Relaxed structures: P63/mmc MoS2(0001) on Fm-3m K2SiF6(111)

3 cells of MoS2(0001) on 1 of K2SiF6(111), with [01-10] along [10-1]; the film is strained by +1.7% and +1.7% in the plane and −0.3% along its normal. The learned potential PET-MAD placed the film on the substrate, for up to three pairs of terminations. DFT then relaxed up to 6 Å on each side of the interface, with the rest of the substrate held and the rest of the film rigid, and the same atoms of each slab alone.

The interface (24 F, 8 K, 12 Mo, 24 S and 4 Si atoms), relaxed in r2SCAN+rVV10:
72
Lattice="5.5895 0 0 -2.7947 4.8406 0 0 0 53.76" pbc="T T F"
K -0.003 3.221 6.645
F 1.202 0.691 6.749
F 2.79 3.443 6.749
F 4.378 0.693 6.75
Si 2.79 4.837 7.705
F -0.004 1.377 8.698
F -1.604 4.145 8.699
F 1.594 4.147 8.7
K 2.792 1.609 8.913
K 0 0 11.207
F 2.795 0.226 11.367
F 1.593 2.307 11.367
F 3.996 2.307 11.367
Si 2.795 1.613 12.348
F 1.593 0.92 13.329
F 3.996 0.92 13.329
F 2.795 3.001 13.329
K 0 3.227 13.489
K 2.795 1.613 15.77
F 0 1.84 15.93
F -1.201 3.921 15.93
F 1.201 3.921 15.93
Si 0 3.227 16.911
F -1.201 2.534 17.892
F 1.201 2.534 17.892
F 0 4.614 17.892
K 0 0 18.052
K -0.001 3.249 20.344
F 1.212 0.687 20.537
F 4.407 0.729 20.526
F 2.774 3.477 20.548
Si -0.002 0.027 21.532
F 0.023 1.43 22.472
F -1.61 4.153 22.499
F 1.566 4.203 22.486
K 2.795 1.639 22.567
S 2.113 0.038 25.611
S -0.686 1.653 25.61
S 2.113 3.265 25.612
Mo 3.976 0.039 27.15
Mo 1.179 1.652 27.15
Mo -1.614 3.265 27.15
S 2.112 0.039 28.688
S -0.683 1.652 28.689
S 2.112 3.265 28.688
S 3.969 0.04 31.782
S 1.175 1.654 31.782
S -1.62 3.267 31.782
Mo 2.105 0.04 33.325
Mo -0.69 1.654 33.325
Mo 2.105 3.267 33.325
S 3.968 0.04 34.868
S 1.173 1.653 34.868
S -1.621 3.267 34.868
S 2.104 0.041 37.967
S -0.691 1.655 37.967
S 2.104 3.268 37.967
Mo 3.969 0.04 39.509
Mo 1.174 1.653 39.509
Mo -1.621 3.267 39.509
S 2.105 0.039 41.052
S -0.69 1.653 41.052
S 2.105 3.266 41.052
S 3.969 0.041 44.096
S 1.174 1.655 44.096
S -1.621 3.268 44.096
Mo 2.104 0.04 45.639
Mo -0.691 1.653 45.639
Mo 2.104 3.267 45.639
S 3.968 0.04 47.181
S 1.173 1.654 47.181
S -1.621 3.267 47.181

The strained slab of P63/mmc MoS2(0001) alone (12 Mo and 24 S atoms), relaxed in r2SCAN+rVV10:
36
Lattice="5.5895 0 0 -2.7947 4.8406 0 0 0 34.56" pbc="T T F"
S 2.104 0.041 6.502
S -0.691 1.655 6.502
S 2.104 3.268 6.502
Mo 3.967 0.041 8.04
Mo 1.172 1.655 8.04
Mo -1.623 3.268 8.04
S 2.104 0.041 9.578
S -0.691 1.655 9.578
S 2.104 3.268 9.578
S 3.967 0.042 12.644
S 1.172 1.655 12.644
S -1.622 3.269 12.644
Mo 2.103 0.042 14.187
Mo -0.692 1.655 14.187
Mo 2.103 3.269 14.187
S 3.966 0.041 15.73
S 1.171 1.655 15.73
S -1.623 3.268 15.73
S 2.102 0.042 18.829
S -0.693 1.656 18.829
S 2.102 3.269 18.829
Mo 3.967 0.041 20.371
Mo 1.172 1.655 20.371
Mo -1.623 3.268 20.371
S 2.103 0.041 21.914
S -0.692 1.654 21.914
S 2.103 3.268 21.914
S 3.966 0.042 24.958
S 1.172 1.656 24.958
S -1.623 3.269 24.958
Mo 2.102 0.041 26.501
Mo -0.693 1.655 26.501
Mo 2.102 3.268 26.501
S 3.966 0.042 28.043
S 1.171 1.655 28.043
S -1.624 3.268 28.043
